Relaxed structures from a DFT study of an N dangling bond (backed by two Si) near the interface of Si3N4 on Si(001)

They can include metastable forms and reference structures, such as a clean host or a free molecule. Learned potentials proposed many of the starting structures, and made any amorphous part.

A reaction's end (H19N72Si163, net moment 1 μB), relaxed in r2SCAN:
254
Lattice="11.5491 0 0 0 11.5491 0 0.5542 0.4135 28.1478" pbc="T T T"
N 6.871 3.531 0.036
Si 6.57 8.948 0.025
N 11.421 5.023 0.116
N 6.577 10.638 0.138
H 0.083 6.007 0.238
N 4.042 3.916 0.467
N 4.163 0.233 0.581
Si 9.721 0.448 0.798
Si 9.93 4.554 0.974
Si 9.729 8.468 0.956
Si 2.483 3.448 1.139
Si 5.644 3.793 1.212
Si 2.555 11.518 1.232
Si 2.82 7.721 1.32
Si 5.651 11.41 1.409
Si 5.218 7.836 1.537
Si 9.967 2.364 2.226
Si 2.13 5.661 2.342
Si 9.771 6.39 2.381
Si 5.884 5.808 2.503
Si 9.634 10.191 2.493
Si 5.997 1.913 2.579
Si 2.166 9.63 2.575
Si 2.269 1.802 2.711
Si 5.715 9.671 2.931
Si 8.037 2.16 3.73
Si 0.188 6.049 3.697
Si 0.204 2.144 3.791
Si 7.873 6.048 3.768
Si 0.101 9.88 3.766
Si 3.969 5.769 3.886
Si 7.821 9.847 3.955
Si 4.15 1.928 4.054
Si 3.839 9.736 4.219
Si 0.182 4.108 5.114
Si 7.929 4.079 5.119
Si 0.167 7.922 5.143
Si 0.165 0.22 5.197
Si 7.895 0.268 5.23
Si 7.852 7.883 5.244
Si 4.047 3.925 5.303
Si 3.954 7.696 5.318
Si 4.006 0.119 5.495
Si 9.828 4.058 6.518
Si 9.809 0.177 6.603
Si 2.065 4.029 6.564
Si 6.021 4.03 6.562
Si 2.023 7.849 6.61
Si 5.931 7.839 6.601
Si 9.809 7.859 6.552
Si 2.014 0.202 6.688
Si 6.013 0.183 6.685
Si 9.812 2.149 7.918
Si 9.812 5.949 7.938
Si 5.976 2.144 7.98
Si 2.04 2.151 7.985
Si 2.057 5.933 7.956
Si 5.966 5.93 7.96
Si 2.07 9.769 7.975
Si 5.973 9.755 7.976
Si 9.807 9.768 7.953
Si 7.908 2.149 9.315
Si 4.008 2.154 9.293
Si 11.688 2.15 9.345
Si 7.887 5.949 9.31
Si 11.714 5.936 9.333
Si 4.008 5.959 9.284
Si 7.885 9.738 9.34
Si 4.02 9.773 9.306
Si 11.717 9.744 9.351
Si 4.016 0.184 10.593
Si 7.89 0.183 10.601
Si 11.719 0.177 10.622
Si 3.997 4.07 10.675
Si 7.876 4.064 10.709
Si 11.724 4.062 10.732
Si 4.015 7.846 10.698
Si 7.872 7.819 10.738
Si 11.731 7.82 10.745
Si 5.948 0.221 11.921
Si 2.104 0.205 11.956
Si 5.911 4.086 12.039
Si 9.801 11.673 11.961
Si 2.114 4.081 12.095
Si 9.802 4.077 12.072
Si 2.121 7.829 12.123
Si 5.917 7.825 12.098
Si 9.799 7.783 12.104
Si 9.813 2.069 13.247
Si 5.878 2.126 13.307
Si 9.799 9.761 13.345
Si 2.072 9.856 13.328
Si 5.976 9.866 13.272
Si 2.15 2.104 13.35
Si 2.144 5.931 13.602
Si 5.88 5.91 13.557
Si 9.808 5.912 13.579
Si 7.86 2.035 14.508
Si 11.728 2.034 14.585
Si 4.046 10.019 14.573
Si 7.865 9.736 14.669
Si 11.707 9.777 14.714
Si 4.027 2.191 14.799
Si 7.819 5.831 14.903
Si 11.762 5.922 14.983
Si 4.029 5.926 15.121
Si 7.872 11.733 15.887
Si 4.123 8.221 15.976
Si 11.632 11.736 16.003
Si 4.021 0.272 16.129
Si 7.871 3.737 16.074
Si 11.72 3.794 16.098
Si 7.799 7.847 16.118
Si 11.834 7.974 16.24
Si 4 3.803 16.583
H 9.605 9.785 17.112
Si 9.684 0.675 17.287
Si 9.8 3.151 17.284
Si 9.743 8.302 17.32
Si 5.946 8.504 17.434
Si 2.348 8.674 17.395
Si 6.066 11.7 17.371
Si 1.98 11.79 17.398
Si 6.18 3.204 17.651
Si 1.809 3.308 17.743
N 6.217 10.112 18.076
N 2.045 10.242 18.218
N 6.299 1.536 18.449
N 1.616 1.64 18.471
N 2.76 7.425 18.537
H 6.362 6.606 18.736
N 5.668 7.35 18.7
N 9.808 3.99 18.87
N 6.655 4.326 18.939
N 1.342 4.525 18.942
H 11.589 7.172 18.901
H 6.872 10.079 18.867
N 4.027 5.101 19.426
Si 4.188 6.841 19.4
H 4.34 9.647 19.402
Si 9.918 11.151 19.419
N 11.121 9.892 19.455
Si 1.355 7.333 19.553
Si 9.814 8.718 19.634
Si 8.228 4.056 19.675
Si 11.337 4.246 19.762
Si 1.247 10.16 19.799
Si 0.786 1.359 20.066
H 4.165 9.737 20.123
N 8.733 10.076 20.127
N 10.66 0.882 20.212
Si 6.411 1.66 20.231
Si 5.368 4.289 20.19
Si 2.482 4.906 20.268
H 10.04 1.664 20.395
N 1.627 8.736 20.542
N 7.821 2.611 20.617
N 5.103 2.692 20.69
N 0.506 2.924 20.66
N 1.766 6.345 20.826
N 1.592 11.537 20.804
N 9.287 7.758 20.989
H 6.106 8.665 21.044
N 8.398 5.042 21.083
N 4.179 7.17 21.172
N 10.956 5.07 21.263
N 5.968 0.532 21.495
Si 2.617 7.767 21.521
H 6.516 5.796 21.586
Si 8.313 9.214 21.611
N 5.789 5.096 21.663
Si 9.597 6.15 21.679
N 3.101 4.38 21.812
N 6.601 9.204 21.753
Si 11.249 3.49 22.046
Si 8.293 3.586 21.996
Si 4.862 1.756 22.143
N 3.958 10.36 22.138
Si 4.293 5.707 22.209
Si 2.698 11.44 22.248
N 3.148 1.585 22.343
Si 5.607 10.536 22.306
N 9.783 2.781 22.381
H 11.608 8.762 22.477
Si 2.507 3.106 22.826
H 11.018 11.553 22.814
N 11.325 7.974 23.049
N 2.437 8.08 23.113
N 0.82 3.06 23.222
N 8.967 9.536 23.231
N 9.296 6.417 23.415
N 7.991 3.812 23.71
N 5.426 2.002 23.81
Si 9.833 8.088 23.822
N 2.024 10.865 23.822
N 10.857 11.546 23.821
N 8.217 0.953 23.86
Si 9.105 2.414 23.903
N 4.23 5.941 23.918
Si 1.132 7.455 23.942
N 6.12 10.791 24.026
N 1.369 5.805 24.099
Si 2.719 9.312 24.244
Si 9.205 11.081 24.171
H 4.437 7.931 24.278
Si 6.583 0.859 24.439
N 3.078 3.526 24.374
H 0.595 5.294 24.506
Si 8.395 5.332 24.472
Si 2.83 5.202 24.741
Si 11.986 2.756 24.841
N 4.301 8.809 24.768
Si 0.76 11.547 24.784
N 7.048 6.302 24.893
Si 5.503 5.631 25.018
N 10.276 2.526 25.074
Si 4.464 2.783 25.053
N 1.427 8.465 25.318
Si 5.57 9.772 25.291
N 1.27 1.492 25.553
N 10.107 8.393 25.553
N 5.246 4.123 25.785
N 11.945 4.095 25.912
N 8.807 10.837 25.859
N 9.115 4.899 26.015
N 6.583 1.02 26.197
Si 10.305 3.735 26.247
Si 11.683 9.038 26.248
N 11.85 10.726 26.164
N 3.92 1.73 26.317
N 6.997 8.831 26.306
Si 8.834 9.223 26.349
N 2.824 5.324 26.491
Si 6.774 7.068 26.452
N 5.206 6.497 26.586
N 4.783 10.578 26.552
Si 2.301 1.713 26.934
Si 5.043 0.642 26.996
H 4.015 10.06 26.956
Si 8.006 11.938 27.025
Si 4.451 5.041 27.064
Si 1.424 4.574 27.16
H 10.241 3.271 27.636
Si 8.586 5.088 27.679
N 7.79 6.583 27.712
Si 12.004 11.063 27.832
N 9.042 1.322 27.911
N 2.053 3.177 27.948
H 2.988 8.312 28.04
N 11.628 9.235 28.037
N 2.038 11.881 28.002
H 7.754 2.974 28.111
H 8.4 7.314 28.069
N 8.858 9.001 28.066

A reaction's end (H19N72Si163, net moment 1 μB), relaxed in r2SCAN:
254
Lattice="11.5491 0 0 0 11.5491 0 0.5542 0.4135 28.1478" pbc="T T T"
N 6.884 3.544 0.038
N 11.441 5.01 0.094
Si 6.52 8.979 0.055
N 6.56 10.675 0.153
N 4.046 3.929 0.45
N 4.15 0.267 0.598
Si 9.748 0.454 0.763
Si 9.951 4.555 0.954
Si 9.662 8.492 1.017
Si 2.483 3.449 1.118
Si 5.646 3.811 1.202
Si 2.541 11.519 1.236
Si 2.784 7.728 1.315
Si 5.636 11.441 1.429
Si 5.177 7.85 1.546
Si 9.98 2.365 2.217
Si 2.11 5.662 2.325
Si 9.757 6.388 2.382
Si 5.87 5.823 2.501
Si 9.619 10.226 2.527
Si 5.994 1.939 2.585
Si 2.151 9.634 2.583
Si 2.264 1.814 2.705
Si 5.698 9.688 2.938
Si 8.041 2.171 3.725
Si 0.178 6.051 3.691
Si 0.206 2.155 3.792
Si 7.861 6.051 3.766
Si 0.09 9.889 3.776
Si 3.949 5.774 3.878
Si 7.8 9.873 3.97
Si 4.142 1.94 4.053
Si 3.822 9.743 4.227
Si 0.174 4.117 5.117
Si 7.921 4.086 5.12
Si 0.159 7.925 5.144
Si 0.16 0.232 5.202
Si 7.882 0.29 5.241
Si 7.845 7.892 5.239
Si 4.037 3.936 5.301
Si 3.946 7.698 5.315
Si 3.997 0.13 5.496
Si 9.82 4.064 6.519
Si 9.802 0.187 6.604
Si 2.057 4.036 6.566
Si 6.012 4.034 6.56
Si 5.924 7.844 6.596
Si 2.016 7.853 6.609
Si 9.8 7.864 6.55
Si 2.007 0.211 6.692
Si 6 0.197 6.691
Si 9.804 2.157 7.921
Si 9.805 5.955 7.937
Si 2.032 2.159 7.989
Si 5.965 2.154 7.985
Si 2.051 5.939 7.957
Si 5.959 5.935 7.956
Si 2.064 9.773 7.972
Si 5.966 9.761 7.972
Si 9.801 9.774 7.95
Si 3.999 2.16 9.298
Si 7.9 2.153 9.315
Si 11.68 2.155 9.349
Si 11.707 5.94 9.332
Si 4.003 5.962 9.283
Si 7.879 5.952 9.308
Si 7.878 9.741 9.335
Si 11.711 9.748 9.348
Si 4.014 9.776 9.303
Si 4.011 0.186 10.592
Si 7.884 0.184 10.598
Si 11.713 0.178 10.622
Si 3.991 4.076 10.677
Si 7.871 4.068 10.709
Si 11.716 4.067 10.734
Si 4.01 7.85 10.695
Si 7.866 7.822 10.733
Si 11.724 7.823 10.742
Si 5.944 0.221 11.919
Si 2.1 0.203 11.955
Si 5.907 4.088 12.038
Si 9.793 11.671 11.959
Si 2.108 4.084 12.095
Si 9.795 4.078 12.073
Si 2.116 7.831 12.118
Si 5.913 7.827 12.095
Si 9.791 7.785 12.099
Si 9.809 2.066 13.243
Si 2.147 2.104 13.347
Si 5.877 2.127 13.304
Si 9.789 9.757 13.345
Si 2.069 9.854 13.327
Si 5.973 9.865 13.272
Si 2.139 5.934 13.599
Si 5.878 5.912 13.555
Si 9.8 5.916 13.577
Si 7.859 2.032 14.504
Si 11.725 2.026 14.579
Si 4.044 10.012 14.571
Si 7.858 9.731 14.675
Si 11.7 9.774 14.706
Si 4.026 2.19 14.791
Si 7.814 5.836 14.906
Si 11.756 5.924 14.976
Si 4.026 5.925 15.114
Si 7.869 11.733 15.886
Si 4.124 8.216 15.979
Si 11.634 11.727 16.001
Si 4.02 0.27 16.12
Si 7.874 3.738 16.067
Si 11.717 3.792 16.082
Si 7.784 7.846 16.136
Si 11.828 7.972 16.235
Si 4.001 3.809 16.569
H 9.596 9.781 17.122
Si 9.684 0.675 17.28
Si 9.803 3.151 17.277
Si 9.739 8.297 17.32
Si 2.345 8.666 17.387
Si 6.06 11.709 17.357
Si 1.985 11.775 17.382
Si 5.931 8.511 17.455
Si 6.181 3.219 17.639
Si 1.812 3.31 17.713
N 6.193 10.128 18.092
N 2.07 10.23 18.222
N 6.291 1.548 18.438
N 1.627 1.641 18.442
N 2.749 7.434 18.547
H 6.349 6.655 18.8
N 5.653 7.396 18.761
H 6.9 10.097 18.837
N 9.815 3.991 18.862
N 6.666 4.338 18.931
N 1.347 4.516 18.92
H 11.578 7.18 18.879
N 4.028 5.122 19.417
Si 4.162 6.865 19.432
N 11.14 9.886 19.429
Si 9.934 11.144 19.402
Si 1.339 7.329 19.542
H 4.462 9.828 19.488
Si 9.839 8.71 19.633
Si 8.237 4.059 19.668
Si 11.344 4.243 19.754
Si 1.259 10.131 19.79
Si 0.798 1.367 20.018
H 4.128 9.65 20.127
N 8.762 10.069 20.134
N 10.688 0.868 20.199
Si 6.42 1.678 20.206
Si 5.381 4.324 20.178
Si 2.484 4.889 20.249
H 10.067 1.642 20.411
N 7.839 2.603 20.605
N 0.521 2.917 20.641
N 1.601 8.711 20.574
N 5.139 2.724 20.692
N 1.634 11.544 20.749
N 1.699 6.298 20.804
N 9.345 7.761 21.01
H 6.174 8.761 20.965
N 8.406 5.039 21.079
N 4.088 7.178 21.202
N 10.955 5.044 21.267
N 5.933 0.534 21.468
N 5.792 5.146 21.637
H 6.526 5.84 21.58
Si 2.483 7.66 21.591
Si 8.372 9.217 21.633
Si 9.61 6.139 21.688
N 6.644 9.228 21.739
N 3.12 4.375 21.785
Si 11.261 3.463 22.036
Si 8.316 3.578 21.989
Si 4.894 1.803 22.141
Si 4.293 5.723 22.212
Si 2.653 11.547 22.192
N 3.184 1.62 22.292
N 3.986 10.385 22.28
Si 5.713 10.567 22.322
N 9.795 2.752 22.371
H 11.668 8.794 22.607
Si 2.516 3.123 22.81
H 11.024 11.52 22.848
N 0.835 3.01 23.203
N 2.429 8.126 23.179
N 11.404 8.069 23.258
N 8.978 9.534 23.256
N 9.324 6.422 23.412
Si 3.231 9.543 23.601
N 8.018 3.815 23.701
N 2.047 10.872 23.709
N 5.446 2.01 23.806
N 8.235 0.949 23.869
Si 9.124 2.411 23.903
N 1.469 5.793 23.932
N 4.244 5.907 23.908
Si 9.855 8.091 23.892
N 10.878 11.518 23.856
N 6.149 10.811 24.037
H 0.655 5.279 24.24
Si 1.199 7.477 24.172
Si 9.225 11.072 24.204
N 3.091 3.492 24.36
Si 6.609 0.884 24.458
Si 8.422 5.34 24.469
N 4.421 8.867 24.641
Si 2.841 5.176 24.709
Si 12.004 2.698 24.831
Si 0.81 11.437 24.776
N 7.07 6.302 24.892
Si 5.518 5.636 24.992
N 10.289 2.515 25.074
Si 4.478 2.784 25.06
H 4.075 8.051 25.132
Si 5.643 9.794 25.333
N 1.263 1.414 25.555
N 9.997 8.365 25.62
N 5.274 4.125 25.776
N 1.238 7.846 25.78
N 11.988 4.073 25.859
N 8.813 10.86 25.898
N 9.141 4.901 26.007
N 11.988 10.532 26.131
N 6.589 1.039 26.208
Si 10.348 3.751 26.223
N 3.924 1.714 26.31
N 6.978 8.854 26.326
Si 6.78 7.077 26.438
Si 11.648 8.848 26.359
Si 8.8 9.245 26.399
N 2.847 5.284 26.458
N 5.195 6.524 26.548
N 4.824 10.569 26.601
H 3.91 10.169 26.77
Si 2.297 1.688 26.932
Si 8.008 0.417 27.049
Si 5.052 0.648 27.017
Si 4.46 5.046 27.041
Si 1.438 4.566 27.124
H 10.292 3.295 27.619
Si 8.6 5.099 27.666
N 7.787 6.587 27.7
Si 12.008 11.004 27.784
N 9.035 1.358 27.933
N 2.051 3.165 27.934
H 2.945 8.323 28.039
N 2.034 11.86 28.003
H 7.778 2.989 28.131
H 12.076 6.432 28.137
H 8.365 7.329 28.09
N 8.798 9.023 28.122
N 11.547 9.249 28.111

A reaction's end (H19N72Si163, net moment 1 μB), relaxed in r2SCAN:
254
Lattice="11.5491 0 0 0 11.5491 0 0.5542 0.4135 28.1478" pbc="T T T"
N 6.863 3.532 0.028
Si 6.565 8.951 0.042
N 11.404 5.03 0.092
N 6.561 10.639 0.123
H 0.11 5.994 0.272
N 4.04 3.935 0.465
N 4.16 0.227 0.574
Si 9.717 0.459 0.799
Si 9.924 4.559 0.977
Si 9.72 8.47 0.97
Si 2.482 3.461 1.145
Si 5.643 3.799 1.213
Si 2.552 11.521 1.237
Si 2.817 7.725 1.325
Si 5.649 11.415 1.412
Si 5.213 7.835 1.544
Si 9.969 2.37 2.217
Si 2.127 5.664 2.343
Si 9.77 6.391 2.375
Si 5.886 5.809 2.507
Si 9.632 10.206 2.484
Si 5.994 1.918 2.577
Si 2.165 9.638 2.574
Si 2.268 1.806 2.705
Si 5.718 9.678 2.929
Si 8.037 2.163 3.725
Si 0.185 6.056 3.7
Si 0.201 2.148 3.789
Si 7.874 6.051 3.771
Si 0.1 9.883 3.766
Si 3.967 5.772 3.886
Si 7.826 9.848 3.953
Si 4.147 1.93 4.055
Si 3.841 9.734 4.219
Si 0.182 4.109 5.11
Si 7.929 4.079 5.116
Si 0.168 7.926 5.141
Si 0.165 0.223 5.194
Si 7.893 0.27 5.226
Si 7.853 7.886 5.242
Si 4.047 3.927 5.3
Si 3.95 7.7 5.318
Si 4.005 0.121 5.493
Si 9.828 4.059 6.516
Si 9.809 0.178 6.601
Si 2.063 4.031 6.562
Si 6.019 4.031 6.56
Si 2.021 7.846 6.612
Si 5.93 7.838 6.599
Si 9.809 7.859 6.553
Si 2.013 0.201 6.688
Si 6.012 0.185 6.684
Si 9.811 2.15 7.916
Si 9.812 5.948 7.937
Si 5.976 2.147 7.979
Si 2.038 2.153 7.984
Si 2.054 5.931 7.958
Si 5.967 5.931 7.958
Si 2.067 9.766 7.974
Si 5.971 9.755 7.974
Si 9.805 9.768 7.951
Si 7.908 2.149 9.315
Si 11.686 2.15 9.348
Si 4.007 2.154 9.293
Si 7.886 5.947 9.311
Si 11.712 5.931 9.337
Si 4.008 5.956 9.285
Si 7.883 9.738 9.339
Si 4.018 9.774 9.305
Si 11.716 9.744 9.351
Si 4.016 0.185 10.594
Si 7.89 0.183 10.601
Si 11.716 0.175 10.624
Si 3.997 4.069 10.68
Si 7.878 4.065 10.713
Si 11.716 4.059 10.741
Si 4.014 7.845 10.698
Si 7.871 7.817 10.738
Si 11.727 7.816 10.745
Si 5.949 0.222 11.92
Si 2.103 0.203 11.956
Si 5.912 4.083 12.042
Si 9.798 11.671 11.964
Si 2.111 4.077 12.097
Si 9.796 4.07 12.086
Si 2.119 7.83 12.121
Si 5.917 7.827 12.099
Si 9.796 7.781 12.106
Si 5.88 2.124 13.313
Si 9.805 2.059 13.262
Si 9.798 9.757 13.35
Si 2.073 9.855 13.33
Si 5.975 9.869 13.274
Si 2.146 2.1 13.354
Si 2.14 5.929 13.601
Si 5.88 5.91 13.559
Si 9.804 5.914 13.589
Si 7.854 2.018 14.525
Si 11.725 2.025 14.59
Si 4.047 10.02 14.571
Si 7.864 9.735 14.67
Si 11.707 9.777 14.713
Si 4.026 2.189 14.794
Si 7.813 5.837 14.913
Si 11.762 5.922 14.985
Si 4.025 5.924 15.116
Si 7.86 11.715 15.917
Si 4.119 8.22 15.973
Si 11.64 11.728 16.014
Si 4.013 0.274 16.131
Si 7.871 3.737 16.076
Si 11.722 3.79 16.097
Si 7.788 7.859 16.133
Si 11.841 7.975 16.243
Si 3.998 3.803 16.575
H 9.613 9.786 17.132
Si 9.686 0.677 17.288
Si 9.802 3.152 17.282
Si 9.746 8.298 17.311
Si 5.925 8.498 17.445
Si 2.355 8.677 17.398
Si 6.04 11.708 17.376
Si 1.984 11.788 17.398
Si 6.176 3.217 17.643
Si 1.812 3.309 17.734
N 6.122 10.118 18.155
N 2.079 10.245 18.247
N 6.289 1.546 18.454
N 1.625 1.64 18.481
N 2.769 7.43 18.548
H 6.362 6.603 18.742
N 5.673 7.352 18.725
N 9.814 3.998 18.87
N 6.658 4.335 18.941
N 1.346 4.527 18.941
H 11.586 7.18 18.91
H 6.853 10.083 18.88
N 4.028 5.106 19.436
Si 4.188 6.843 19.408
H 4.572 9.877 19.354
Si 9.926 11.153 19.409
Si 1.358 7.333 19.548
N 11.127 9.888 19.456
Si 9.819 8.712 19.619
Si 8.236 4.067 19.669
Si 11.34 4.249 19.758
Si 1.245 10.149 19.796
Si 0.786 1.366 20.053
N 8.739 10.075 20.119
N 10.671 0.869 20.23
Si 6.424 1.683 20.217
Si 5.378 4.303 20.188
Si 2.482 4.897 20.264
H 10.051 1.653 20.407
N 7.833 2.618 20.61
N 1.638 8.734 20.553
N 5.114 2.705 20.696
N 0.51 2.925 20.656
N 1.755 6.334 20.824
N 1.597 11.535 20.81
H 4.02 10.199 20.903
N 9.297 7.759 20.988
H 6.127 8.68 21.034
N 8.402 5.047 21.084
N 4.168 7.178 21.184
N 10.96 5.068 21.268
N 5.998 0.56 21.505
Si 2.591 7.731 21.533
H 6.526 5.798 21.599
Si 8.348 9.215 21.603
N 5.792 5.104 21.665
Si 9.603 6.15 21.682
N 6.623 9.217 21.744
N 3.103 4.375 21.812
N 3.993 10.394 21.92
Si 11.256 3.487 22.043
Si 8.306 3.587 21.992
Si 4.891 1.795 22.153
Si 4.296 5.707 22.212
Si 2.662 11.473 22.235
Si 5.704 10.573 22.301
N 3.177 1.578 22.361
N 9.791 2.776 22.379
H 11.601 8.769 22.49
Si 2.513 3.109 22.834
H 11.031 11.565 22.801
N 11.315 7.973 23.049
N 2.421 8.081 23.119
N 0.828 3.043 23.215
N 8.971 9.539 23.231
N 9.297 6.415 23.417
N 7.998 3.807 23.705
N 5.447 2.032 23.813
Si 9.825 8.084 23.83
N 2.098 10.842 23.812
N 10.896 11.524 23.811
N 8.228 0.944 23.856
Si 9.112 2.413 23.901
N 4.226 5.947 23.916
Si 1.113 7.433 23.934
N 6.066 10.822 24.009
N 1.364 5.789 24.089
H 4.444 7.927 24.242
Si 9.233 11.08 24.177
Si 2.678 9.253 24.318
Si 6.595 0.883 24.445
N 3.087 3.529 24.374
H 0.601 5.275 24.52
Si 8.396 5.325 24.477
Si 2.831 5.204 24.744
N 4.308 8.823 24.702
Si 11.991 2.745 24.839
Si 0.801 11.541 24.776
N 7.048 6.3 24.886
Si 5.501 5.639 25.019
N 10.284 2.512 25.07
Si 4.472 2.795 25.067
N 1.412 8.435 25.329
Si 5.566 9.77 25.291
N 1.297 1.487 25.534
N 10.103 8.396 25.555
N 5.245 4.137 25.791
N 11.951 4.087 25.9
N 8.815 10.837 25.855
N 9.117 4.884 26.01
N 11.89 10.715 26.149
N 6.584 1.012 26.189
Si 10.311 3.723 26.249
N 3.93 1.731 26.313
N 6.989 8.839 26.284
Si 11.67 9.036 26.264
Si 6.775 7.075 26.444
Si 8.826 9.225 26.354
N 2.819 5.338 26.486
N 4.758 10.581 26.526
N 5.199 6.518 26.571
Si 2.311 1.717 26.939
Si 5.043 0.636 27
H 4.042 10.041 26.994
Si 8.008 11.939 27.031
Si 4.447 5.062 27.07
Si 1.42 4.577 27.158
H 10.266 3.257 27.632
Si 8.587 5.083 27.68
N 7.796 6.583 27.69
Si 12.003 11.076 27.827
N 9.041 1.329 27.899
N 2.06 3.182 27.937
H 2.989 8.322 28.043
N 11.61 9.246 28.032
N 2.043 11.883 27.994
H 7.756 2.977 28.12
H 8.391 7.313 28.074
N 8.848 9.002 28.064
